Relaxed structures from a DFT study of these cases:
- tetrakis(dimethylamido)hafnium adsorbed on a full inhibitor layer of trimethoxy(propyl)silane (bound by Si(nPr)(OMe)3 → SiC5H13O2* + CH3O*; 1.3 per nm²) on bare C54-TiSi2(001)
- the reaction Hf(NMe2)4 → C8H23HfN4* + H* (by C-H scission; Hf(NMe2)4 = tetrakis(dimethylamido)hafnium) at a full inhibitor layer of trimethoxy(propyl)silane (bound by Si(nPr)(OMe)3 → SiC5H13O2* + CH3O*; 1.3 per nm²) on bare C54-TiSi2(001)
- the reaction [CH3O]* + Hf(NMe2)4 → NMe2* + [CH3O]Hf(NMe2)3 (Hf(NMe2)4 = tetrakis(dimethylamido)hafnium) at a full inhibitor layer of trimethoxy(propyl)silane (bound by Si(nPr)(OMe)3 → SiC5H13O2* + CH3O*; 1.3 per nm²) on bare C54-TiSi2(001)
- the reaction Hf(NMe2)4 → Hf(NMe2)3* + NMe2* (Hf(NMe2)4 = tetrakis(dimethylamido)hafnium) at a full inhibitor layer of trimethoxy(propyl)silane (bound by Si(nPr)(OMe)3 → SiC5H13O2* + CH3O*; 1.3 per nm²) on bare C54-TiSi2(001)
- tetrakis(dimethylamido)hafnium adsorbed on a full inhibitor layer of trimethoxy(propyl)silane (bound by Si(nPr)(OMe)3 → SiC5H13O2* + CH3O*; 1.3 per nm²), less one molecule per cell, on bare C54-TiSi2(001)
- the reaction Hf(NMe2)4 → Hf(NMe2)3* + NMe2* (Hf(NMe2)4 = tetrakis(dimethylamido)hafnium) at a full inhibitor layer of trimethoxy(propyl)silane (bound by Si(nPr)(OMe)3 → SiC5H13O2* + CH3O*; 1.3 per nm²), less one molecule per cell, on bare C54-TiSi2(001)

They can include metastable forms and reference structures, such as a clean host or a free molecule. Learned potentials proposed many of the starting structures, and made any amorphous part.

A slab (C20H56HfN4O6Si66Ti32), relaxed in r2SCAN+rVV10 with the first 48 atoms held:
185
Lattice="12.5473 0 0 -1.763 12.492 0 0 0 30" pbc="T T F"
Si 4.962 0.254 6
Ti 2.242 0.781 6
Si 12.07 1.307 6
Si 9.447 1.816 6
Ti 6.727 2.342 6
Si 4.008 2.869 6
Si 1.384 3.377 6
Ti 11.212 3.904 6
Si 8.493 4.43 6
Si 5.869 4.939 6
Ti 3.15 5.465 6
Si 0.43 5.992 6
Si 10.354 6.5 6
Ti 7.634 7.027 6
Si 4.915 7.553 6
Si 2.292 8.062 6
Ti -0.428 8.588 6
Si 9.4 9.115 6
Si 6.776 9.623 6
Ti 4.057 10.15 6
Si 1.338 10.676 6
Si -1.286 11.184 6
Ti 8.542 11.711 6
Si 5.822 12.238 6
Ti 0 0 8.127
Si 9.828 0.527 8.127
Si 7.204 1.035 8.127
Ti 4.485 1.562 8.127
Si 1.765 2.088 8.127
Si 11.689 2.596 8.127
Ti 8.97 3.123 8.127
Si 6.25 3.65 8.127
Si 3.627 4.158 8.127
Ti 0.907 4.684 8.127
Si 10.735 5.211 8.127
Si 8.112 5.719 8.127
Ti 5.392 6.246 8.127
Si 2.673 6.773 8.127
Si 0.049 7.281 8.127
Ti 9.877 7.808 8.127
Si 7.158 8.334 8.127
Si 4.534 8.842 8.127
Ti 1.815 9.369 8.127
Si -0.905 9.896 8.127
Si 9.019 10.404 8.127
Ti 6.299 10.931 8.127
Si 3.58 11.457 8.127
Si 0.956 11.965 8.127
Ti 2.72 3.129 10.243
Si 9.843 4.244 10.221
Ti -0.868 6.244 10.242
Si 0.922 8.303 10.246
Ti 8.111 9.378 10.238
Si 3.544 0.548 10.319
Si 0.942 1.075 10.29
Si 8.08 2.054 10.257
Si 5.428 2.554 10.276
Si -0.024 3.665 10.312
Ti 7.157 4.697 10.288
Si 4.479 5.196 10.275
Si 1.857 5.677 10.299
Si 8.933 6.793 10.327
Si 6.318 7.34 10.274
Si 10.82 8.794 10.271
Si 5.362 9.916 10.313
Si 2.724 10.44 10.279
Ti 0.014 10.941 10.315
Si 9.881 11.414 10.253
Si 7.239 11.94 10.321
Ti 4.514 12.49 10.255
Ti 10.764 1.533 10.353
Ti 3.603 7.781 10.363
Si 10.288 3.112 12.222
Si 7.7 3.25 12.289
Si 6.597 6.127 12.305
Si 3.097 9.262 12.339
Si 0.519 9.45 12.313
Si 5.773 1.302 12.38
Si 3.112 1.903 12.432
Ti 5.004 3.873 12.381
Si -0.368 4.982 12.397
Ti 1.337 7.005 12.417
Si 11.121 7.512 12.37
Si 8.512 8.136 12.424
Ti 10.383 10.091 12.385
Si 7.679 10.619 12.422
Si 5.061 11.223 12.415
Si -0.56 12.37 12.366
Si 11.202 0.02 12.488
Ti 8.557 0.829 12.517
Ti 0.409 2.395 12.531
Si 2.291 4.338 12.466
Ti 5.864 8.643 12.541
Ti 9.362 5.474 12.61
Si 3.957 6.304 12.578
Ti 2.225 11.721 12.618
O 9.215 5.482 14.445
O 1.994 11.598 14.429
H 1.383 7.752 14.521
H 9.716 10.402 14.538
Si 10.963 0.861 14.602
O 9.323 1.318 14.604
O 12.038 2.194 14.585
H 4.888 4.006 14.641
O 5.474 8.258 14.611
H 6.615 4.54 14.812
Si 4.389 6.934 14.772
H 1.649 6.036 14.965
H -1.264 9.662 15.052
H 11.362 4.056 15.21
H 8.956 3.252 15.275
C 5.634 4.511 15.296
H 1.092 9.996 15.341
H 5.877 0.271 15.365
H 3.151 2.765 15.426
C 1.617 7.061 15.36
C 10.403 10.218 15.386
H 7.64 2.076 15.518
C 12.049 3.272 15.542
H 6.504 9.774 15.54
H -1.007 12.042 15.474
C 8.718 2.222 15.552
H 0.515 3.67 15.589
H 9.446 7.19 15.563
C 1.648 10.914 15.581
H 3.543 1.088 15.747
O 5.191 5.793 15.669
C 9.162 6.133 15.667
C 6.27 8.724 15.713
H 4.537 11.098 15.733
H 5.797 12.327 15.722
H 7.191 8.143 15.765
H -0.48 6.914 15.886
C 2.988 7.471 15.914
C 4.749 12.145 16.004
H 8.148 6.087 16.09
H 3.004 8.552 16.083
H 9.832 9.567 16.053
C 10.766 11.535 16.06
C 3.093 1.98 16.195
H 5.677 3.88 16.189
H 2.54 10.637 16.156
H 1.021 11.533 16.237
C 9.544 12.459 16.218
H 2.02 1.77 16.355
H 9.848 5.668 16.39
C 0.472 7.171 16.358
H 11.757 2.901 16.528
H 8.663 11.881 16.52
H 9.078 1.992 16.56
H 5.708 8.617 16.645
H 0.394 8.187 16.755
H 3.147 6.991 16.887
H 11.484 0.701 17.014
H -1.335 11.323 17.037
H 3.445 4.449 17.151
H 0.636 6.496 17.203
N 3.764 2.376 17.419
N 4.514 12.412 17.403
C 3.285 3.654 17.896
H 6.496 11.967 18.015
H 2.202 3.628 18.11
H 5.369 10.603 18.111
C 5.453 11.693 18.243
Hf 4.812 0.936 18.406
H 1.029 10.168 18.449
H 6.94 2.735 18.698
H 2.77 10.309 18.747
H 3.801 3.942 18.814
H -0.427 12.123 18.949
C 1.788 10.634 19.101
N 1.69 12.075 19.085
H 5.282 11.91 19.304
H 2.094 1.131 19.509
C 2.161 0.039 19.555
C 6.733 2.693 19.776
N 5.6 1.831 20.049
H 6.553 3.726 20.11
H 1.638 10.225 20.111
H 7.652 2.34 20.27
H 0.213 12.229 20.597
C 5.305 1.737 21.457
H 4.454 1.074 21.622
H 5.061 2.72 21.888
H 6.159 1.34 22.029

A slab (C20H56HfN4O6Si66Ti32), relaxed in r2SCAN+rVV10 with the first 48 atoms held:
185
Lattice="12.5473 0 0 -1.763 12.492 0 0 0 30" pbc="T T F"
Si 4.962 0.254 6
Ti 2.242 0.781 6
Si 12.07 1.307 6
Si 9.447 1.816 6
Ti 6.727 2.342 6
Si 4.008 2.869 6
Si 1.384 3.377 6
Ti 11.212 3.904 6
Si 8.493 4.43 6
Si 5.869 4.939 6
Ti 3.15 5.465 6
Si 0.43 5.992 6
Si 10.354 6.5 6
Ti 7.634 7.027 6
Si 4.915 7.553 6
Si 2.292 8.062 6
Ti -0.428 8.588 6
Si 9.4 9.115 6
Si 6.776 9.623 6
Ti 4.057 10.15 6
Si 1.338 10.676 6
Si -1.286 11.184 6
Ti 8.542 11.711 6
Si 5.822 12.238 6
Ti 0 0 8.127
Si 9.828 0.527 8.127
Si 7.204 1.035 8.127
Ti 4.485 1.562 8.127
Si 1.765 2.088 8.127
Si 11.689 2.596 8.127
Ti 8.97 3.123 8.127
Si 6.25 3.65 8.127
Si 3.627 4.158 8.127
Ti 0.907 4.684 8.127
Si 10.735 5.211 8.127
Si 8.112 5.719 8.127
Ti 5.392 6.246 8.127
Si 2.673 6.773 8.127
Si 0.049 7.281 8.127
Ti 9.877 7.808 8.127
Si 7.158 8.334 8.127
Si 4.534 8.842 8.127
Ti 1.815 9.369 8.127
Si -0.905 9.896 8.127
Si 9.019 10.404 8.127
Ti 6.299 10.931 8.127
Si 3.58 11.457 8.127
Si 0.956 11.965 8.127
Ti 2.72 3.128 10.243
Si 9.844 4.242 10.22
Ti -0.871 6.245 10.235
Si 0.921 8.299 10.245
Ti 8.11 9.379 10.239
Ti 4.515 12.489 10.247
Si 3.546 0.548 10.317
Si 0.943 1.078 10.285
Ti 10.769 1.533 10.349
Si 8.081 2.047 10.257
Si 5.431 2.545 10.284
Si -0.024 3.668 10.311
Ti 7.156 4.697 10.292
Si 4.48 5.193 10.278
Si 1.856 5.679 10.301
Si 8.933 6.795 10.327
Si 6.318 7.342 10.278
Si 10.82 8.791 10.273
Si 5.36 9.923 10.323
Si 2.726 10.441 10.276
Ti 0.013 10.942 10.312
Si 9.882 11.411 10.252
Si 7.241 11.941 10.324
Ti 3.606 7.781 10.363
Si 10.286 3.106 12.221
Si 7.705 3.245 12.286
Si 6.598 6.133 12.312
Si 3.093 9.264 12.335
Si 0.523 9.455 12.302
Si 5.79 1.271 12.395
Si 3.124 1.895 12.427
Ti 5.011 3.867 12.389
Si -0.379 4.993 12.395
Ti 1.332 7.008 12.433
Si 11.122 7.502 12.37
Si 8.509 8.132 12.426
Ti 10.387 10.09 12.386
Si 7.668 10.618 12.425
Si 5.045 11.259 12.43
Si -0.558 12.378 12.357
Si 11.206 0.02 12.483
Ti 8.563 0.829 12.529
Ti 0.411 2.398 12.525
Si 2.283 4.339 12.459
Ti 5.853 8.646 12.549
Ti 9.363 5.471 12.608
Si 3.95 6.29 12.572
Ti 2.218 11.718 12.611
O 9.202 5.477 14.438
O 1.953 11.568 14.421
H 1.469 7.881 14.543
H 9.702 10.41 14.513
Si 11.006 0.863 14.6
O 9.365 1.316 14.63
O 12.07 2.205 14.573
O 5.409 8.263 14.632
H 4.727 4.008 14.662
H 6.519 4.317 14.714
H 1.56 6.101 14.784
Si 4.406 6.877 14.769
H -1.271 9.629 14.944
H 8.942 3.272 15.197
H 11.378 4.053 15.221
C 5.57 4.432 15.254
C 1.6 7.076 15.298
H 0.863 10.093 15.346
C 10.426 10.204 15.325
H 3.039 2.616 15.445
H -0.927 11.998 15.393
H 5.627 0.128 15.536
C -0.459 3.282 15.531
H 0.549 3.698 15.549
H 6.521 9.754 15.502
C 1.733 10.744 15.513
H 7.724 2.045 15.649
C 8.789 2.254 15.565
O 5.339 5.779 15.594
H 9.32 7.192 15.561
H 5.62 12.438 15.553
C 9.09 6.121 15.66
H -0.521 7.015 15.747
C 6.195 8.741 15.738
H 2.604 10.103 15.692
H 3.417 0.942 15.813
C 2.976 7.259 15.949
H 7.06 8.093 15.878
H 9.873 9.555 16.009
H 4.592 11.097 16.046
C 10.847 11.506 15.995
H 8.071 6.022 16.059
C 4.697 12.192 16.099
C 2.984 1.853 16.237
H 5.598 3.823 16.163
C 9.646 12.451 16.198
C 0.429 7.155 16.268
H 1.912 1.659 16.417
H 9.788 5.692 16.394
H 3.053 8.269 16.367
H 1.55 11.331 16.425
H 9.254 2.126 16.548
H 11.833 2.903 16.524
H 8.773 11.88 16.534
H 5.584 8.75 16.645
H 3.066 6.57 16.796
H 0.405 8.125 16.774
H 11.625 0.688 16.988
H 0.518 6.383 17.039
H -1.233 11.277 16.958
H 3.367 4.343 17.107
N 3.666 2.28 17.443
N 6.491 0.178 17.465
H 8.598 0.109 17.655
C 3.192 3.575 17.876
H 2.107 3.566 18.077
H 6.002 11.131 18.172
C 5.924 12.231 18.15
H 1.85 9.888 18.419
Hf 4.9 0.999 18.451
H 6.502 3.206 18.723
H 3.697 3.894 18.791
H 3.496 10.441 18.775
H -0.026 11.402 18.803
C 2.453 10.523 19.09
N 2.015 11.901 19.052
H 7.699 0.093 19.185
H 2.05 0.571 19.339
C 0.625 12.027 19.436
C 6.43 3.055 19.81
N 5.584 1.919 20.119
H 2.366 10.094 20.1
H 7.457 2.922 20.184
H 6.04 3.992 20.236
H 0.458 11.712 20.477
C 5.472 1.675 21.536
H 4.834 0.809 21.718
H 6.453 1.477 21.994
H 5.038 2.537 22.065

A slab (C12H32O6Si66Ti32), relaxed in r2SCAN+rVV10 with the first 48 atoms held:
148
Lattice="12.5473 0 0 -1.763 12.492 0 0 0 25" pbc="T T F"
Si 4.962 0.254 6
Ti 2.242 0.781 6
Si 12.07 1.307 6
Si 9.447 1.816 6
Ti 6.727 2.342 6
Si 4.008 2.869 6
Si 1.384 3.377 6
Ti 11.212 3.904 6
Si 8.493 4.43 6
Si 5.869 4.939 6
Ti 3.15 5.465 6
Si 0.43 5.992 6
Si 10.354 6.5 6
Ti 7.634 7.027 6
Si 4.915 7.553 6
Si 2.292 8.062 6
Ti -0.428 8.588 6
Si 9.4 9.115 6
Si 6.776 9.623 6
Ti 4.057 10.15 6
Si 1.338 10.676 6
Si -1.286 11.184 6
Ti 8.542 11.711 6
Si 5.822 12.238 6
Ti 0 0 8.127
Si 9.828 0.527 8.127
Si 7.204 1.035 8.127
Ti 4.485 1.562 8.127
Si 1.765 2.088 8.127
Si 11.689 2.596 8.127
Ti 8.97 3.123 8.127
Si 6.25 3.65 8.127
Si 3.627 4.158 8.127
Ti 0.907 4.684 8.127
Si 10.735 5.211 8.127
Si 8.112 5.719 8.127
Ti 5.392 6.246 8.127
Si 2.673 6.773 8.127
Si 0.049 7.281 8.127
Ti 9.877 7.808 8.127
Si 7.158 8.334 8.127
Si 4.534 8.842 8.127
Ti 1.815 9.369 8.127
Si -0.905 9.896 8.127
Si 9.019 10.404 8.127
Ti 6.299 10.931 8.127
Si 3.58 11.457 8.127
Si 0.956 11.965 8.127
Si 9.844 4.242 10.226
Si 0.924 8.318 10.241
Ti 8.107 9.381 10.233
Si 9.875 11.422 10.24
Ti 6.275 0.002 10.258
Si 3.543 0.547 10.338
Si 0.948 1.07 10.294
Si 8.072 2.065 10.264
Si 5.428 2.554 10.286
Ti 2.725 3.124 10.25
Si -0.023 3.651 10.304
Ti 7.158 4.7 10.29
Si 4.482 5.197 10.275
Si 1.859 5.671 10.286
Ti -0.861 6.241 10.257
Si 8.93 6.795 10.326
Si 6.32 7.336 10.28
Si 10.812 8.8 10.256
Si 5.359 9.922 10.318
Si 2.728 10.442 10.264
Ti 0.013 10.94 10.316
Si 7.238 11.94 10.322
Ti 10.761 1.538 10.354
Ti 3.599 7.784 10.355
Si 10.269 3.112 12.234
Si 7.678 3.261 12.312
Si 6.599 6.118 12.325
Si 3.08 9.258 12.318
Si 0.506 9.439 12.328
Si 5.785 1.295 12.398
Ti 4.984 3.879 12.394
Si -0.348 4.935 12.389
Ti 1.332 6.998 12.37
Si 11.113 7.555 12.356
Si 8.516 8.158 12.422
Ti 10.382 10.1 12.35
Si 7.694 10.61 12.426
Si 5.065 11.248 12.43
Si -0.547 12.361 12.373
Si 11.204 0.012 12.473
Ti 8.563 0.831 12.521
Si 3.102 1.924 12.466
Ti 0.401 2.381 12.533
Si 2.283 4.362 12.459
Ti 5.869 8.649 12.536
Ti 9.364 5.491 12.612
Si 3.973 6.351 12.57
Ti 2.241 11.719 12.62
O 9.209 5.581 14.447
O 2.013 11.76 14.422
Si 10.972 0.813 14.59
O 9.316 1.237 14.593
O 12.007 2.171 14.582
H 1.302 6.973 14.606
O 5.506 8.293 14.597
H 4.656 4.133 14.823
Si 4.247 7.13 14.753
H 6.321 4.796 15.04
H 9.336 10.414 15.24
H 8.77 3.124 15.27
H 11.29 3.99 15.288
H 2.749 9.015 15.28
H 9.47 7.392 15.393
H 10.995 10.961 15.429
H 2.532 0.475 15.512
C 5.327 4.707 15.493
C 8.975 6.42 15.531
H 6.946 9.447 15.492
H 7.596 1.812 15.562
C 8.654 2.076 15.558
C 12.008 3.216 15.574
H 0.462 3.644 15.611
C 1.559 7.251 15.649
C 1.65 12.32 15.634
H 7.9 6.609 15.655
C 2.884 8.01 15.698
H 0.253 8.969 15.678
C 5.921 9.132 15.688
H 5.271 10.008 15.743
O 4.768 5.965 15.807
C 10.02 10.924 15.933
H 4.23 0.441 16.038
H 1.663 6.282 16.149
H -0.547 7.455 16.117
C 0.381 8.024 16.215
C 9.523 12.358 16.185
H 5.404 4.127 16.416
H 1.411 11.537 16.365
H 9.353 5.966 16.457
H 9.078 1.903 16.551
H 11.749 2.799 16.551
H 5.877 8.565 16.621
H 3.189 8.134 16.745
H 12.014 0.395 16.81
H 8.59 12.312 16.759
H 10.452 9.09 17.02
C 10.133 10.114 17.218
H 0.539 8.253 17.272
H 9.17 10.074 17.735
H 10.858 10.566 17.901

A slab (C20H56HfN4O6Si66Ti32), relaxed in r2SCAN+rVV10 with the first 48 atoms held:
185
Lattice="12.5473 0 0 -1.763 12.492 0 0 0 30" pbc="T T F"
Si 4.962 0.254 6
Ti 2.242 0.781 6
Si 12.07 1.307 6
Si 9.447 1.816 6
Ti 6.727 2.342 6
Si 4.008 2.869 6
Si 1.384 3.377 6
Ti 11.212 3.904 6
Si 8.493 4.43 6
Si 5.869 4.939 6
Ti 3.15 5.465 6
Si 0.43 5.992 6
Si 10.354 6.5 6
Ti 7.634 7.027 6
Si 4.915 7.553 6
Si 2.292 8.062 6
Ti -0.428 8.588 6
Si 9.4 9.115 6
Si 6.776 9.623 6
Ti 4.057 10.15 6
Si 1.338 10.676 6
Si -1.286 11.184 6
Ti 8.542 11.711 6
Si 5.822 12.238 6
Ti 0 0 8.127
Si 9.828 0.527 8.127
Si 7.204 1.035 8.127
Ti 4.485 1.562 8.127
Si 1.765 2.088 8.127
Si 11.689 2.596 8.127
Ti 8.97 3.123 8.127
Si 6.25 3.65 8.127
Si 3.627 4.158 8.127
Ti 0.907 4.684 8.127
Si 10.735 5.211 8.127
Si 8.112 5.719 8.127
Ti 5.392 6.246 8.127
Si 2.673 6.773 8.127
Si 0.049 7.281 8.127
Ti 9.877 7.808 8.127
Si 7.158 8.334 8.127
Si 4.534 8.842 8.127
Ti 1.815 9.369 8.127
Si -0.905 9.896 8.127
Si 9.019 10.404 8.127
Ti 6.299 10.931 8.127
Si 3.58 11.457 8.127
Si 0.956 11.965 8.127
Si 1.811 5.751 10.236
Ti -0.88 6.257 10.248
Si 0.89 8.359 10.242
Ti 8.112 9.369 10.25
Si 3.563 0.491 10.289
Si 0.933 1.066 10.302
Ti 10.751 1.543 10.338
Si 8.064 2.086 10.273
Si 5.4 2.586 10.257
Ti 2.711 3.134 10.305
Si -0.026 3.636 10.293
Si 9.889 4.164 10.293
Ti 7.162 4.685 10.263
Si 4.475 5.226 10.265
Si 8.952 6.752 10.308
Si 6.339 7.293 10.286
Ti 3.603 7.796 10.314
Si 10.786 8.835 10.269
Si 5.386 9.869 10.278
Si 2.733 10.417 10.281
Ti -0.009 10.956 10.298
Si 9.846 11.475 10.287
Si 7.229 11.972 10.284
Ti 4.522 12.488 10.302
Si 3.229 1.697 12.349
Si 7.647 3.298 12.343
Si 2.245 4.641 12.325
Si -0.379 4.938 12.334
Si 6.648 6.03 12.329
Si 11.119 7.588 12.347
Si 3.07 9.181 12.33
Si 0.483 9.524 12.328
Si 7.648 10.72 12.35
Si 5.758 1.428 12.355
Si 10.27 2.952 12.375
Ti 4.926 3.923 12.36
Ti 1.281 7.05 12.363
Si 8.541 8.024 12.369
Ti 10.311 10.134 12.398
Si 5.043 11.049 12.361
Si -0.577 12.339 12.397
Ti 8.441 0.773 12.485
Si 3.979 6.466 12.539
Ti 5.906 8.596 12.509
Si 11.2 0.292 12.647
Ti 0.536 2.431 12.563
Ti 9.402 5.454 12.627
Ti 2.27 11.692 12.624
H 9.383 10.13 14.317
O 9.255 5.563 14.466
O 2.277 11.706 14.473
O 8.666 0.653 14.596
N 0.85 2.737 14.566
O 5.606 8.189 14.602
H 11.109 9.597 14.623
H 4.253 4.138 14.724
H 0.121 4.712 14.738
Si 4.227 7.165 14.74
Si 10.364 0.656 14.841
H 1.253 7.428 14.802
H 5.989 4.61 14.893
H 1.746 0.869 14.968
C 10.154 9.888 15.077
H 7.744 6.748 15.197
H 5.238 12.108 15.203
C 0.48 3.866 15.335
H 3.04 9.214 15.329
H 8.889 3.146 15.351
C 5.008 4.61 15.385
H 7.162 9.226 15.425
C 1.367 1.767 15.463
C 8.594 6.139 15.535
C 7.634 0.432 15.558
H 7.03 1.339 15.643
H 9.754 8.998 15.568
H -1.48 11.738 15.639
H 4.4 0.793 15.734
O 10.634 2.059 15.714
C 6.147 8.932 15.695
C 2.396 12.208 15.746
O 4.603 5.908 15.771
C 1.608 7.688 15.817
C 3.043 8.205 15.762
H 0.667 9.623 15.783
H 1.348 4.283 15.924
H 5.545 9.827 15.875
H -0.392 3.634 16.007
C 10.289 11.07 16.02
H 2.242 2.168 16.051
H 9.272 6.787 16.114
H 0.575 1.378 16.178
C 9.595 2.922 16.156
H 8.204 5.371 16.223
H 8.137 11.091 16.208
C 8.955 11.82 16.166
H 5.07 3.985 16.281
H 3.187 11.689 16.311
H 1.46 12.076 16.316
H 1.566 6.751 16.385
H -0.385 8.343 16.405
C 0.642 8.714 16.391
H 8.067 0.18 16.53
H 10.041 3.868 16.468
H 6.169 8.311 16.594
H 11.616 5.662 16.725
H 3.437 8.293 16.785
H 9.061 2.486 17.011
H 10.64 10.711 16.993
H 8.93 12.372 17.114
H 0.926 8.985 17.413
Hf 0.828 2.971 17.762
C 11.629 5.699 17.815
H 4.611 2.564 17.979
H -0.461 6.651 18.115
H 3.351 1.355 18.225
H 4.051 4.964 18.162
H 10.587 5.709 18.163
H 1.632 0.05 18.422
N 2.7 3.354 18.416
N -0.192 4.581 18.378
C 3.713 2.329 18.567
H 2.431 5.422 18.681
N 0.08 1.422 18.832
C 3.207 4.663 18.795
H -1.666 11.808 18.874
C 0.762 0.166 19.075
H 10.707 0.637 19.224
H 10.826 2.4 19.302
C 11.355 1.472 19.526
H 4.022 2.218 19.616
C -0.119 4.671 19.831
H 3.546 4.669 19.841
H 1.107 0.08 20.116
H 0.382 5.595 20.147
H 0.448 3.831 20.253
H 11.428 4.651 20.284
H 11.486 1.404 20.617

A slab (C20H56HfN4O6Si66Ti32), relaxed in r2SCAN+rVV10 with the first 48 atoms held:
185
Lattice="12.5473 0 0 -1.763 12.492 0 0 0 30" pbc="T T F"
Si 4.962 0.254 6
Ti 2.242 0.781 6
Si 12.07 1.307 6
Si 9.447 1.816 6
Ti 6.727 2.342 6
Si 4.008 2.869 6
Si 1.384 3.377 6
Ti 11.212 3.904 6
Si 8.493 4.43 6
Si 5.869 4.939 6
Ti 3.15 5.465 6
Si 0.43 5.992 6
Si 10.354 6.5 6
Ti 7.634 7.027 6
Si 4.915 7.553 6
Si 2.292 8.062 6
Ti -0.428 8.588 6
Si 9.4 9.115 6
Si 6.776 9.623 6
Ti 4.057 10.15 6
Si 1.338 10.676 6
Si -1.286 11.184 6
Ti 8.542 11.711 6
Si 5.822 12.238 6
Ti 0 0 8.127
Si 9.828 0.527 8.127
Si 7.204 1.035 8.127
Ti 4.485 1.562 8.127
Si 1.765 2.088 8.127
Si 11.689 2.596 8.127
Ti 8.97 3.123 8.127
Si 6.25 3.65 8.127
Si 3.627 4.158 8.127
Ti 0.907 4.684 8.127
Si 10.735 5.211 8.127
Si 8.112 5.719 8.127
Ti 5.392 6.246 8.127
Si 2.673 6.773 8.127
Si 0.049 7.281 8.127
Ti 9.877 7.808 8.127
Si 7.158 8.334 8.127
Si 4.534 8.842 8.127
Ti 1.815 9.369 8.127
Si -0.905 9.896 8.127
Si 9.019 10.404 8.127
Ti 6.299 10.931 8.127
Si 3.58 11.457 8.127
Si 0.956 11.965 8.127
Si 5.393 2.597 10.249
Ti 7.162 4.693 10.248
Si 1.805 5.75 10.242
Ti 8.102 9.37 10.25
Ti 6.289 0.003 10.315
Si 3.563 0.489 10.286
Si 0.94 1.052 10.332
Ti 10.746 1.546 10.314
Si 8.053 2.113 10.283
Ti 2.715 3.129 10.299
Si -0.011 3.613 10.304
Si 9.891 4.165 10.292
Si 4.47 5.223 10.263
Ti -0.874 6.26 10.297
Si 8.946 6.763 10.312
Si 6.339 7.283 10.298
Ti 3.591 7.8 10.309
Si 0.878 8.392 10.266
Si 10.779 8.861 10.258
Si 5.381 9.863 10.272
Si 2.732 10.422 10.284
Ti -0.005 10.949 10.255
Si 9.847 11.471 10.279
Si 7.227 11.971 10.281
Si 5.767 1.468 12.34
Si 3.224 1.692 12.349
Si 2.234 4.632 12.327
Si 11.1 7.688 12.34
Si 3.031 9.173 12.329
Si 7.629 10.707 12.348
Si 10.249 2.919 12.358
Si 7.632 3.365 12.371
Ti 4.913 3.925 12.37
Si -0.361 4.851 12.361
Si 6.657 5.984 12.351
Ti 1.257 7.056 12.356
Si 8.531 8.039 12.386
Si 0.453 9.619 12.388
Ti 10.295 10.17 12.412
Si 5.043 11.027 12.351
Si -0.466 12.221 12.408
Si 11.259 0.309 12.546
Ti 8.443 0.782 12.455
Si 3.974 6.473 12.516
Ti 5.893 8.59 12.506
Ti 9.408 5.455 12.622
Ti 2.291 11.7 12.638
Ti 0.549 2.392 12.651
H 9.202 9.997 14.407
O 9.32 5.568 14.467
O 2.47 11.735 14.458
O 8.699 0.636 14.569
N 0.848 2.511 14.637
O 5.577 8.22 14.598
Si 10.394 0.526 14.701
H 4.089 4.157 14.707
Si 4.238 7.147 14.717
H 5.87 4.429 14.844
H 1.215 7.229 14.839
H 1.163 0.446 14.935
H 0.665 4.596 14.885
H 10.773 10.674 14.949
H 10.864 3.599 14.986
H 9.171 3.099 15.209
H 5.161 12.306 15.184
H 7.921 6.819 15.309
H 2.838 9.087 15.335
C 9.774 10.356 15.286
C 0.945 3.706 15.446
C 4.901 4.549 15.35
H 6.96 9.503 15.369
C 1.229 1.404 15.456
C 8.537 5.94 15.547
C 7.683 0.5 15.564
H 7.225 1.478 15.739
C 10.158 3.133 15.666
O 4.662 5.889 15.721
H 10.349 8.329 15.747
C 6.008 9.064 15.666
H 1.969 3.85 15.835
H 7.852 5.128 15.84
C 1.651 7.357 15.848
C 2.989 8.085 15.754
H 5.278 9.863 15.833
C 2.488 11.926 15.817
H 2.249 1.508 15.863
C 9.013 11.552 15.867
O 10.604 1.772 15.955
H 4.413 0.496 16.068
H 1.806 6.341 16.226
C 9.887 9.182 16.245
H 0.284 3.638 16.329
H 4.903 3.933 16.254
H 0.394 9.062 16.272
H 8.066 11.199 16.297
H 3.29 11.34 16.294
H 1.54 11.612 16.276
H 0.579 1.333 16.372
H 9.165 6.185 16.418
H 8.112 0.12 16.495
H 10.126 3.688 16.604
H 6.135 8.476 16.579
H 8.896 8.871 16.587
C 0.629 8.086 16.706
H 9.605 11.863 16.749
H -0.301 7.521 16.786
H 3.398 8.211 16.767
H 10.483 9.437 17.124
H -0.726 11.608 17.114
H 1.021 8.248 17.715
Hf 11.258 1.407 17.944
H 8.475 2.535 17.996
C -0.65 11.734 18.195
H 7.447 1.178 18.446
H 11.186 5.218 18.418
H 0.358 12.114 18.416
H 0.964 4.409 18.477
N 0.094 0.14 18.686
C 8.341 1.745 18.742
H 1.282 2.689 18.721
N 11.785 3.211 18.694
H -0.733 10.74 18.656
N 9.508 0.887 18.816
H 9.878 4.101 18.84
C 0.624 3.512 19.013
C 10.929 4.333 19.02
H 6.666 11.629 19.286
H 8.123 2.226 19.706
H 8.387 11.586 19.699
C 7.506 12.229 19.665
C 0.158 0.289 20.133
H 0.757 3.697 20.089
H 11.027 4.617 20.078
H 1.138 0.664 20.458
H 11.95 1.002 20.489
H 10.755 11.827 20.645
H 9.018 0.034 20.694
